Relaxed structures from a DFT study of S substituting for Si at the Σ3 (112)[1-10] symmetric tilt grain boundary in fluorite CoSi2

They can include metastable forms and reference structures, such as a clean host or a free molecule. Learned potentials proposed many of the starting structures, and made any amorphous part.

A periodic cell (Co66SSi131), relaxed in r2SCAN with the first 27 atoms held:
198
Lattice="11.276 0 0 0 9.2068 0 0 0 24.1439" pbc="T T T"
Si 0.94 2.665 0.966
Si 4.698 2.665 0.966
Si 8.457 2.665 0.966
Co 0.94 4.941 1.145
Co 4.698 4.941 1.145
Co 8.457 4.941 1.145
Si 0.94 7.253 1.174
Si 4.698 7.253 1.174
Si 8.457 7.253 1.174
Si 0.94 2.049 22.768
Si 4.698 2.049 22.768
Si 8.457 2.049 22.768
Si 0.94 6.707 22.861
Si 4.698 6.707 22.861
Si 8.457 6.707 22.861
Co 0.94 4.336 22.952
Co 4.698 4.336 22.952
Co 8.457 4.336 22.952
Si 2.819 5.311 23.992
Si 6.578 5.311 23.992
Si 10.336 5.311 23.992
Co 2.819 7.699 24.004
Co 6.578 7.699 24.004
Co 10.336 7.699 24.004
Si 2.819 0.884 24.141
Si 6.578 0.884 24.141
Si 10.336 0.884 24.141
Co 2.819 1.849 2.001
Co 6.579 1.851 2.002
Co 10.335 1.851 2.002
Si 2.818 8.721 2.093
Si 6.577 8.722 2.093
Si 10.334 8.722 2.093
Si 2.819 4.173 2.207
Si 6.578 4.175 2.208
Si 10.336 4.175 2.208
Si 0.937 1.129 3.19
Si 4.698 1.128 3.19
Si 8.456 1.13 3.198
Co 0.937 8.051 3.246
Co 4.698 8.05 3.246
Co 8.455 8.052 3.248
Si 0.938 5.714 3.267
Si 4.698 5.714 3.267
Si 8.456 5.715 3.267
Si 2.818 2.62 4.252
Si 6.58 2.621 4.255
Si 10.332 2.622 4.255
Co 2.818 4.934 4.344
Co 6.577 4.937 4.346
Co 10.335 4.938 4.346
Si 2.817 7.244 4.34
Si 6.576 7.248 4.347
Si 10.334 7.249 4.347
Co 0.935 1.876 5.351
Co 4.701 1.875 5.351
Co 8.456 1.878 5.366
Si 0.938 4.176 5.418
Si 4.699 4.175 5.418
Si 8.456 4.176 5.42
Si 0.936 8.778 5.417
Si 4.699 8.778 5.417
Si 8.456 8.78 5.419
Si 2.818 1.101 6.435
Si 6.575 1.11 6.459
Si 10.336 1.111 6.46
Si 2.817 5.707 6.503
Si 6.575 5.71 6.509
Si 10.334 5.711 6.509
Co 2.817 8.005 6.506
Co 6.576 8.013 6.517
Co 10.334 8.014 6.518
Si 0.933 2.637 7.533
Si 4.698 2.636 7.533
Si 8.453 2.64 7.551
Co 0.937 4.946 7.599
Co 4.697 4.945 7.598
Co 8.455 4.95 7.597
Si 0.939 7.244 7.596
Si 4.694 7.243 7.595
Si 8.455 7.247 7.602
Co 2.816 1.862 8.598
Co 6.565 1.868 8.646
Co 10.343 1.869 8.646
Si 2.814 8.766 8.646
Si 2.817 4.17 8.651
Si 6.577 4.165 8.668
Si 10.332 4.166 8.668
Si 6.569 8.771 8.658
Si 10.335 8.772 8.658
Si 0.944 1.089 9.703
Si 4.688 1.087 9.704
Si 8.454 1.104 9.673
Si 0.93 5.641 9.754
Si 4.699 5.64 9.754
Si 8.452 5.639 9.751
Co 0.939 8.011 9.819
Co 4.688 8.009 9.817
Co 8.451 8.025 9.827
Si 2.816 2.567 10.694
Si 2.814 7.159 10.714
Si 6.571 7.164 10.698
Si 10.332 7.165 10.698
Si 6.557 2.486 10.821
Si 10.349 2.487 10.822
Co 2.814 4.876 10.881
Co 6.585 4.873 10.872
Co 10.319 4.873 10.872
Si 8.452 3.906 11.915
Si 0.938 3.987 11.857
Si 4.69 3.987 11.857
Co 8.454 1.523 11.958
Co 1.022 1.593 12.001
Co 4.61 1.595 12.002
Si 0.943 8.367 12.042
Si 4.688 8.369 12.041
Si 8.452 8.338 12.058
Si 6.573 6.537 13.034
Si 10.329 6.536 13.034
Si 2.813 6.473 13.058
Co 6.551 4.249 13.209
Co 10.354 4.248 13.208
Si 6.57 1.941 13.258
Si 10.337 1.94 13.258
S 2.815 1.962 13.259
Co 2.815 4.197 13.273
Co 8.451 7.344 14.066
Co 0.938 7.355 14.054
Co 4.689 7.356 14.053
Si 0.876 0.428 14.223
Si 4.754 0.429 14.223
Si 8.454 0.473 14.164
Si 0.936 5.035 14.286
Si 4.692 5.036 14.287
Si 8.453 5.018 14.27
Co 2.815 1.175 15.256
Co 6.588 1.151 15.332
Co 10.319 1.151 15.332
Si 6.578 3.491 15.344
Si 10.329 3.491 15.343
Si 2.814 8.076 15.252
Si 6.582 8.065 15.262
Si 10.323 8.064 15.262
Si 2.815 3.528 15.434
Si 0.933 6.589 16.322
Si 4.697 6.59 16.322
Si 8.453 6.578 16.324
Si 0.93 1.964 16.417
Si 4.701 1.964 16.417
Si 8.454 1.964 16.432
Co 0.926 4.278 16.431
Co 4.705 4.278 16.431
Co 8.454 4.271 16.415
Si 2.817 0.436 17.45
Co 2.816 7.338 17.413
Co 6.576 7.326 17.425
Co 10.331 7.327 17.425
Si 6.579 0.422 17.499
Si 10.332 0.422 17.499
Si 2.815 5.039 17.51
Si 6.584 5.026 17.501
Si 10.324 5.026 17.501
Si 0.939 8.1 18.512
Si 4.693 8.1 18.512
Si 8.454 8.095 18.52
Co 0.944 1.195 18.578
Co 4.689 1.194 18.578
Co 8.454 1.192 18.597
Si 0.938 3.497 18.589
Si 4.698 3.496 18.59
Si 8.456 3.494 18.581
Si 2.819 6.561 19.599
Si 6.578 6.553 19.604
Si 10.336 6.553 19.603
Si 2.816 1.959 19.678
Si 6.571 1.955 19.68
Si 10.338 1.956 19.68
Co 6.577 4.247 19.678
Co 10.334 4.247 19.679
Co 2.818 4.252 19.679
Si 0.942 0.431 20.722
Si 4.697 0.431 20.722
Si 8.458 0.428 20.732
Si 0.937 5.037 20.741
Si 4.698 5.037 20.741
Si 8.456 5.034 20.741
Co 0.94 7.329 20.684
Co 4.699 7.329 20.684
Co 8.458 7.326 20.688
Si 2.82 8.102 21.715
Si 6.579 8.101 21.717
Si 10.338 8.101 21.717
Si 2.82 3.571 21.837
Si 6.578 3.571 21.837
Si 10.337 3.57 21.837
Co 2.819 1.174 21.909
Co 6.577 1.174 21.909
Co 10.338 1.173 21.909

A periodic cell (Co66SSi131), relaxed in r2SCAN with the first 27 atoms held:
198
Lattice="11.276 0 0 0 9.2068 0 0 0 24.1439" pbc="T T T"
Si 0.94 2.665 0.966
Si 4.698 2.665 0.966
Si 8.457 2.665 0.966
Co 0.94 4.941 1.145
Co 4.698 4.941 1.145
Co 8.457 4.941 1.145
Si 0.94 7.253 1.174
Si 4.698 7.253 1.174
Si 8.457 7.253 1.174
Si 0.94 2.049 22.768
Si 4.698 2.049 22.768
Si 8.457 2.049 22.768
Si 0.94 6.707 22.861
Si 4.698 6.707 22.861
Si 8.457 6.707 22.861
Co 0.94 4.336 22.952
Co 4.698 4.336 22.952
Co 8.457 4.336 22.952
Si 2.819 5.311 23.992
Si 6.578 5.311 23.992
Si 10.336 5.311 23.992
Co 2.819 7.699 24.004
Co 6.578 7.699 24.004
Co 10.336 7.699 24.004
Si 2.819 0.884 24.141
Si 6.578 0.884 24.141
Si 10.336 0.884 24.141
Co 2.819 1.846 2
Co 6.578 1.847 2.001
Co 10.336 1.847 2.001
Si 2.818 8.717 2.093
Si 6.577 8.717 2.094
Si 10.335 8.717 2.094
Si 2.819 4.168 2.206
Si 6.578 4.169 2.207
Si 10.336 4.169 2.207
Si 0.938 1.119 3.189
Si 4.698 1.119 3.189
Si 8.456 1.12 3.193
Co 0.938 8.042 3.246
Co 4.696 8.041 3.246
Co 8.455 8.042 3.249
Si 0.939 5.704 3.269
Si 4.697 5.703 3.268
Si 8.456 5.704 3.269
Si 2.819 2.602 4.254
Si 6.578 2.604 4.255
Si 10.335 2.605 4.255
Co 2.818 4.917 4.345
Co 6.578 4.921 4.347
Co 10.335 4.922 4.348
Si 2.817 7.228 4.341
Si 6.575 7.232 4.344
Si 10.335 7.232 4.344
Co 0.939 1.851 5.355
Co 4.699 1.851 5.355
Co 8.457 1.854 5.36
Si 0.939 4.149 5.411
Si 4.698 4.148 5.41
Si 8.457 4.152 5.419
Si 0.941 8.753 5.421
Si 4.696 8.753 5.421
Si 8.456 8.755 5.424
Si 2.818 1.072 6.443
Si 6.576 1.082 6.451
Si 10.336 1.083 6.451
Si 2.817 5.677 6.51
Si 6.579 5.684 6.513
Si 10.332 5.684 6.513
Co 2.817 7.977 6.51
Co 6.57 7.985 6.517
Co 10.341 7.986 6.517
Si 0.941 2.596 7.543
Si 4.692 2.595 7.543
Si 8.454 2.606 7.547
Co 0.932 4.906 7.59
Co 4.703 4.905 7.589
Co 8.456 4.913 7.601
Si 0.941 7.203 7.605
Si 4.692 7.202 7.604
Si 8.455 7.213 7.592
Co 2.817 1.792 8.627
Co 6.569 1.827 8.636
Co 10.34 1.828 8.637
Si 2.818 4.097 8.616
Si 6.575 4.129 8.672
Si 10.335 4.129 8.673
Si 2.815 8.707 8.663
Si 6.559 8.731 8.659
Si 10.347 8.731 8.659
Si 0.936 1.04 9.708
Si 4.698 1.04 9.709
Si 8.454 1.068 9.679
Si 0.938 5.58 9.762
Si 4.692 5.58 9.761
Si 8.453 5.601 9.755
Co 0.96 7.944 9.846
Co 4.668 7.943 9.845
Co 8.452 7.986 9.8
Si 2.815 7.073 10.74
Si 6.587 7.129 10.681
Si 10.318 7.129 10.682
Si 2.816 2.44 10.774
Si 6.569 2.494 10.793
Si 10.34 2.494 10.793
Co 2.815 4.752 10.775
Co 6.582 4.858 10.877
Co 10.323 4.858 10.878
Si 0.987 3.934 11.925
Si 4.643 3.934 11.925
Si 8.454 3.895 11.922
Co 8.455 1.528 11.956
Co 0.915 1.588 11.981
Co 4.718 1.588 11.981
Si 8.453 8.355 12.038
Si 0.739 8.496 11.999
Si 4.892 8.496 11.998
Si 6.567 6.592 13.043
Si 10.336 6.593 13.044
S 2.814 6.718 13.048
Co 6.571 4.296 13.214
Co 10.338 4.298 13.215
Si 6.596 1.991 13.266
Si 10.312 1.992 13.267
Si 2.816 2.164 13.256
Co 2.816 4.548 13.27
Co 0.985 7.436 14.019
Co 4.643 7.435 14.019
Co 8.452 7.378 14.067
Si 8.454 0.503 14.17
Si 0.961 0.572 14.159
Si 4.672 0.571 14.159
Si 0.865 5.069 14.321
Si 4.768 5.07 14.319
Si 8.454 5.057 14.276
Si 6.555 8.111 15.238
Si 10.351 8.111 15.238
Co 6.572 1.184 15.325
Co 10.336 1.184 15.325
Co 2.816 1.271 15.319
Si 6.582 3.521 15.348
Si 10.327 3.52 15.349
Si 2.816 3.598 15.347
Si 2.816 8.203 15.321
Si 0.948 6.634 16.313
Si 4.684 6.634 16.312
Si 8.454 6.615 16.316
Si 0.925 2.005 16.432
Si 4.707 2.006 16.432
Si 8.454 1.982 16.426
Co 0.928 4.313 16.437
Co 4.706 4.313 16.436
Co 8.454 4.298 16.42
Co 2.816 7.373 17.429
Co 6.566 7.356 17.407
Co 10.342 7.356 17.407
Si 2.817 0.479 17.485
Si 6.578 0.451 17.492
Si 10.333 0.451 17.492
Si 2.817 5.066 17.509
Si 6.587 5.056 17.504
Si 10.323 5.057 17.504
Si 0.936 8.127 18.522
Si 4.697 8.127 18.522
Si 8.454 8.114 18.508
Co 0.934 1.22 18.595
Co 4.699 1.22 18.594
Co 8.455 1.212 18.596
Si 0.938 3.521 18.589
Si 4.698 3.522 18.589
Si 8.456 3.513 18.582
Si 2.819 6.576 19.602
Si 6.577 6.576 19.593
Si 10.337 6.576 19.593
Si 2.817 1.976 19.687
Si 6.577 1.976 19.686
Si 10.332 1.975 19.687
Co 2.818 4.268 19.681
Co 6.579 4.268 19.678
Co 10.332 4.268 19.678
Si 0.94 0.44 20.728
Si 4.7 0.441 20.728
Si 8.458 0.439 20.727
Si 0.937 5.048 20.744
Si 4.699 5.048 20.744
Si 8.456 5.048 20.744
Co 0.939 7.339 20.686
Co 4.7 7.34 20.686
Co 8.458 7.339 20.683
Si 2.821 8.108 21.719
Si 6.581 8.108 21.719
Si 10.336 8.108 21.719
Si 2.82 3.579 21.836
Si 6.579 3.578 21.835
Si 10.336 3.578 21.835
Co 2.819 1.18 21.91
Co 6.578 1.179 21.911
Co 10.337 1.179 21.91

A periodic cell (Co66SSi131), relaxed in r2SCAN with the first 27 atoms held:
198
Lattice="11.276 0 0 0 9.2068 0 0 0 24.1439" pbc="T T T"
Si 0.94 2.665 0.966
Si 4.698 2.665 0.966
Si 8.457 2.665 0.966
Co 0.94 4.941 1.145
Co 4.698 4.941 1.145
Co 8.457 4.941 1.145
Si 0.94 7.253 1.174
Si 4.698 7.253 1.174
Si 8.457 7.253 1.174
Si 0.94 2.049 22.768
Si 4.698 2.049 22.768
Si 8.457 2.049 22.768
Si 0.94 6.707 22.861
Si 4.698 6.707 22.861
Si 8.457 6.707 22.861
Co 0.94 4.336 22.952
Co 4.698 4.336 22.952
Co 8.457 4.336 22.952
Si 2.819 5.311 23.992
Si 6.578 5.311 23.992
Si 10.336 5.311 23.992
Co 2.819 7.699 24.004
Co 6.578 7.699 24.004
Co 10.336 7.699 24.004
Si 2.819 0.884 24.141
Si 6.578 0.884 24.141
Si 10.336 0.884 24.141
Co 2.819 1.85 2
Co 6.577 1.851 1.999
Co 10.336 1.851 1.999
Si 2.819 8.722 2.092
Si 6.577 8.722 2.092
Si 10.335 8.722 2.092
Si 2.819 4.175 2.208
Si 6.578 4.176 2.208
Si 10.337 4.175 2.208
Si 0.939 1.127 3.186
Si 4.697 1.129 3.189
Si 8.456 1.129 3.189
Co 0.938 8.05 3.244
Co 4.698 8.05 3.244
Co 8.455 8.05 3.244
Si 0.939 5.713 3.267
Si 4.698 5.713 3.268
Si 8.456 5.713 3.268
Si 6.577 2.622 4.25
Si 2.82 2.62 4.251
Si 10.335 2.621 4.251
Co 2.819 4.934 4.348
Co 6.577 4.936 4.348
Co 10.335 4.935 4.348
Si 2.818 7.244 4.34
Si 6.576 7.247 4.344
Si 10.334 7.244 4.34
Co 0.94 1.874 5.346
Co 4.699 1.877 5.35
Co 8.455 1.877 5.35
Si 0.939 4.174 5.421
Si 4.699 4.178 5.424
Si 8.456 4.178 5.425
Si 0.939 8.777 5.413
Si 4.699 8.778 5.413
Si 8.455 8.778 5.413
Si 2.818 1.104 6.437
Si 6.577 1.11 6.445
Si 10.336 1.104 6.438
Si 2.817 5.703 6.512
Si 6.576 5.71 6.512
Si 10.334 5.704 6.512
Co 2.819 8.005 6.505
Co 6.576 8.014 6.511
Co 10.333 8.005 6.505
Si 0.936 2.633 7.529
Si 4.693 2.643 7.529
Si 8.454 2.643 7.529
Co 0.938 4.939 7.609
Co 4.699 4.948 7.609
Co 8.453 4.949 7.611
Si 0.938 7.236 7.582
Si 4.698 7.242 7.596
Si 8.454 7.243 7.596
Co 2.815 1.863 8.61
Co 6.574 1.883 8.62
Co 10.334 1.863 8.61
Si 2.817 8.768 8.639
Si 6.574 8.779 8.646
Si 10.33 8.769 8.639
Si 2.821 4.162 8.675
Si 6.575 4.171 8.688
Si 10.331 4.162 8.675
Si 0.936 1.081 9.663
Si 4.701 1.101 9.651
Si 8.448 1.102 9.651
Si 0.936 5.621 9.765
Si 4.703 5.622 9.771
Si 8.444 5.623 9.772
Co 0.934 8.001 9.798
Co 4.701 8.024 9.812
Co 8.444 8.025 9.814
Si 2.819 7.159 10.654
Si 6.573 7.157 10.692
Si 10.327 7.16 10.655
Si 2.822 2.486 10.764
Si 6.574 2.506 10.805
Si 10.326 2.487 10.764
Co 2.828 4.864 10.9
Co 6.572 4.876 10.911
Co 10.319 4.865 10.901
Si 0.936 3.904 11.814
Co 4.69 1.512 11.941
Co 8.458 1.511 11.941
Co 0.936 1.554 11.962
Si 4.614 3.866 12.013
Si 8.532 3.866 12.013
Si 0.936 8.345 12.036
Si 4.69 8.335 12.048
Si 8.457 8.334 12.05
Si 6.572 6.542 13.027
Si 2.865 6.631 12.968
Si 10.28 6.63 12.969
Si 6.574 1.949 13.246
Co 6.574 4.255 13.201
Si 2.824 2.022 13.252
Si 10.322 2.022 13.252
Co 2.706 4.372 13.345
Co 10.444 4.372 13.344
Co 0.935 7.304 14.056
Co 4.704 7.36 14.069
Co 8.442 7.359 14.069
Si 0.936 0.474 14.155
Si 4.694 0.492 14.152
Si 8.454 0.492 14.152
Si 4.699 5.038 14.294
Si 8.449 5.038 14.294
S 0.936 5.082 14.368
Co 2.815 1.142 15.308
Co 10.332 1.142 15.308
Co 6.574 1.152 15.316
Si 6.574 3.488 15.335
Si 2.82 8.07 15.256
Si 6.574 8.08 15.268
Si 10.328 8.069 15.256
Si 2.869 3.439 15.409
Si 10.28 3.438 15.408
Si 4.704 6.587 16.331
Si 8.445 6.587 16.331
Si 4.707 1.946 16.424
Si 8.441 1.946 16.424
Si 0.936 1.96 16.413
Co 0.936 4.302 16.385
Co 4.71 4.267 16.429
Co 8.439 4.267 16.429
Si 0.936 6.639 16.395
Co 2.821 7.334 17.426
Co 6.575 7.333 17.432
Co 10.329 7.335 17.426
Si 2.819 0.43 17.49
Si 6.576 0.425 17.493
Si 10.332 0.43 17.49
Si 2.824 5.03 17.501
Si 6.575 5.033 17.508
Si 10.325 5.031 17.501
Si 0.937 8.115 18.53
Si 4.699 8.099 18.523
Si 8.452 8.099 18.523
Co 0.937 1.208 18.58
Co 4.695 1.194 18.593
Co 8.455 1.194 18.594
Si 0.938 3.511 18.558
Si 4.7 3.493 18.592
Si 8.452 3.493 18.592
Si 2.819 6.558 19.606
Si 6.577 6.554 19.607
Si 10.336 6.558 19.606
Si 2.815 1.962 19.68
Si 6.575 1.956 19.686
Si 10.335 1.961 19.681
Co 6.576 4.248 19.683
Co 2.815 4.253 19.669
Co 10.337 4.253 19.669
Si 0.94 0.436 20.724
Si 4.698 0.429 20.73
Si 8.458 0.429 20.73
Si 0.938 5.037 20.739
Si 4.694 5.036 20.742
Si 8.458 5.035 20.741
Co 0.94 7.331 20.688
Co 4.699 7.328 20.689
Co 8.458 7.328 20.69
Si 2.82 8.104 21.72
Si 6.579 8.101 21.719
Si 10.338 8.104 21.72
Si 2.818 3.574 21.832
Si 6.578 3.571 21.84
Si 10.338 3.573 21.832
Co 2.819 1.177 21.908
Co 6.578 1.172 21.912
Co 10.337 1.176 21.908

A periodic cell (Co66SSi131), relaxed in r2SCAN with the first 27 atoms held:
198
Lattice="11.276 0 0 0 9.2068 0 0 0 24.1439" pbc="T T T"
Si 0.94 2.665 0.966
Si 4.698 2.665 0.966
Si 8.457 2.665 0.966
Co 0.94 4.941 1.145
Co 4.698 4.941 1.145
Co 8.457 4.941 1.145
Si 0.94 7.253 1.174
Si 4.698 7.253 1.174
Si 8.457 7.253 1.174
Si 0.94 2.049 22.768
Si 4.698 2.049 22.768
Si 8.457 2.049 22.768
Si 0.94 6.707 22.861
Si 4.698 6.707 22.861
Si 8.457 6.707 22.861
Co 0.94 4.336 22.952
Co 4.698 4.336 22.952
Co 8.457 4.336 22.952
Si 2.819 5.311 23.992
Si 6.578 5.311 23.992
Si 10.336 5.311 23.992
Co 2.819 7.699 24.004
Co 6.578 7.699 24.004
Co 10.336 7.699 24.004
Si 2.819 0.884 24.141
Si 6.578 0.884 24.141
Si 10.336 0.884 24.141
Co 2.819 1.849 2.001
Co 6.577 1.849 2
Co 10.336 1.847 2.001
Si 2.817 8.719 2.095
Si 6.575 8.719 2.094
Si 10.334 8.718 2.094
Si 2.819 4.171 2.208
Si 6.577 4.172 2.209
Si 10.336 4.17 2.207
Si 0.939 1.123 3.189
Si 4.697 1.124 3.192
Si 8.454 1.123 3.189
Co 0.937 8.044 3.248
Co 4.696 8.046 3.249
Co 8.453 8.044 3.247
Si 0.938 5.707 3.269
Si 4.698 5.708 3.27
Si 8.454 5.707 3.27
Si 2.82 2.613 4.255
Si 6.576 2.612 4.254
Si 10.334 2.611 4.255
Co 2.819 4.93 4.348
Co 6.576 4.927 4.35
Co 10.334 4.926 4.347
Si 2.816 7.24 4.348
Si 6.574 7.237 4.345
Si 10.333 7.236 4.343
Co 0.941 1.86 5.353
Co 4.699 1.862 5.357
Co 8.453 1.86 5.354
Si 0.938 4.16 5.416
Si 4.697 4.162 5.425
Si 8.456 4.161 5.421
Si 0.938 8.763 5.422
Si 4.694 8.764 5.423
Si 8.454 8.762 5.421
Si 2.82 1.094 6.449
Si 10.334 1.088 6.438
Si 6.575 1.093 6.457
Si 2.817 5.692 6.517
Si 6.573 5.69 6.517
Si 10.336 5.69 6.514
Co 2.813 7.996 6.524
Co 6.574 7.994 6.516
Co 10.333 7.991 6.514
Si 0.941 2.617 7.534
Si 4.699 2.616 7.546
Si 8.449 2.617 7.538
Co 0.94 4.918 7.599
Co 4.694 4.922 7.61
Co 8.456 4.922 7.603
Si 0.932 7.217 7.607
Si 4.695 7.222 7.599
Si 8.451 7.218 7.6
Co 6.574 1.847 8.641
Co 10.332 1.842 8.612
Co 2.824 1.852 8.63
Si 6.576 4.143 8.674
Si 10.338 4.136 8.667
Si 2.813 4.151 8.686
Si 2.808 8.748 8.665
Si 10.323 8.741 8.656
Si 6.567 8.751 8.657
Si 0.937 1.062 9.631
Si 4.696 1.073 9.711
Si 8.456 1.067 9.671
Si 0.927 5.601 9.759
Si 4.695 5.609 9.768
Si 8.466 5.599 9.765
Co 0.895 7.95 9.815
Co 4.686 7.987 9.816
Co 8.444 7.989 9.818
Si 2.832 7.146 10.698
Si 6.568 7.143 10.693
Si 10.297 7.085 10.681
Si 2.824 2.495 10.796
Si 6.59 2.484 10.807
Si 10.349 2.454 10.784
Co 10.352 4.807 10.892
Co 2.786 4.878 10.911
Co 6.589 4.856 10.882
Co 0.964 1.474 11.933
Si 8.457 3.884 11.936
Si 4.701 3.958 11.89
Co 8.496 1.511 11.959
Co 4.701 1.605 11.992
Si 0.937 3.814 11.987
Si 8.463 8.344 12.048
Si 4.708 8.415 12.027
S 1.238 8.479 11.987
Si 10.307 6.521 13.043
Si 6.573 6.559 13.036
Si 2.872 6.457 13.067
Co 2.855 4.236 13.249
Co 6.572 4.282 13.23
Co 10.322 4.272 13.245
Si 2.8 1.967 13.276
Si 6.614 1.97 13.263
Si 10.364 1.977 13.261
Co 0.954 7.419 13.942
Co 4.697 7.401 14.045
Co 8.445 7.375 14.068
Si 4.703 0.516 14.173
Si 8.46 0.497 14.174
Si 0.948 5.058 14.249
Si 0.921 0.528 14.256
Si 4.712 5.06 14.293
Si 8.449 5.053 14.284
Si 2.825 8.093 15.234
Si 10.341 8.095 15.221
Co 2.817 1.165 15.343
Co 6.58 1.172 15.334
Co 10.322 1.177 15.344
Si 6.573 8.098 15.259
Si 2.825 3.502 15.365
Si 6.577 3.505 15.351
Si 10.331 3.51 15.357
Si 0.941 6.621 16.263
Si 4.7 6.605 16.315
Si 8.455 6.602 16.32
Si 0.935 1.989 16.433
Si 4.703 1.973 16.431
Si 8.45 1.977 16.434
Co 0.941 4.311 16.401
Co 4.702 4.287 16.432
Co 8.454 4.289 16.428
Co 2.809 7.343 17.394
Co 6.575 7.34 17.421
Co 10.349 7.349 17.389
Si 2.818 0.438 17.506
Si 6.578 0.436 17.498
Si 10.335 0.443 17.504
Si 2.819 5.043 17.496
Si 6.579 5.04 17.504
Si 10.339 5.046 17.492
Si 0.94 8.11 18.511
Si 4.691 8.102 18.511
Si 8.464 8.103 18.509
Co 0.938 1.211 18.595
Co 4.697 1.199 18.597
Co 8.456 1.201 18.6
Si 0.939 3.517 18.571
Si 4.699 3.502 18.589
Si 8.455 3.503 18.586
Si 2.818 6.568 19.587
Si 6.579 6.563 19.6
Si 10.34 6.571 19.583
Si 2.817 1.968 19.686
Si 6.576 1.964 19.687
Si 10.336 1.97 19.687
Co 2.818 4.26 19.674
Co 6.577 4.256 19.68
Co 10.336 4.262 19.671
Si 0.941 0.435 20.728
Si 4.699 0.431 20.731
Si 8.458 0.431 20.731
Si 0.939 5.043 20.738
Si 4.697 5.04 20.741
Si 8.458 5.041 20.741
Co 0.941 7.334 20.681
Co 4.698 7.331 20.682
Co 8.462 7.332 20.681
Si 2.82 8.103 21.717
Si 6.581 8.101 21.715
Si 10.339 8.103 21.716
Si 2.819 3.575 21.834
Si 6.578 3.574 21.837
Si 10.338 3.576 21.832
Co 2.82 1.176 21.91
Co 6.578 1.174 21.912
Co 10.337 1.177 21.911
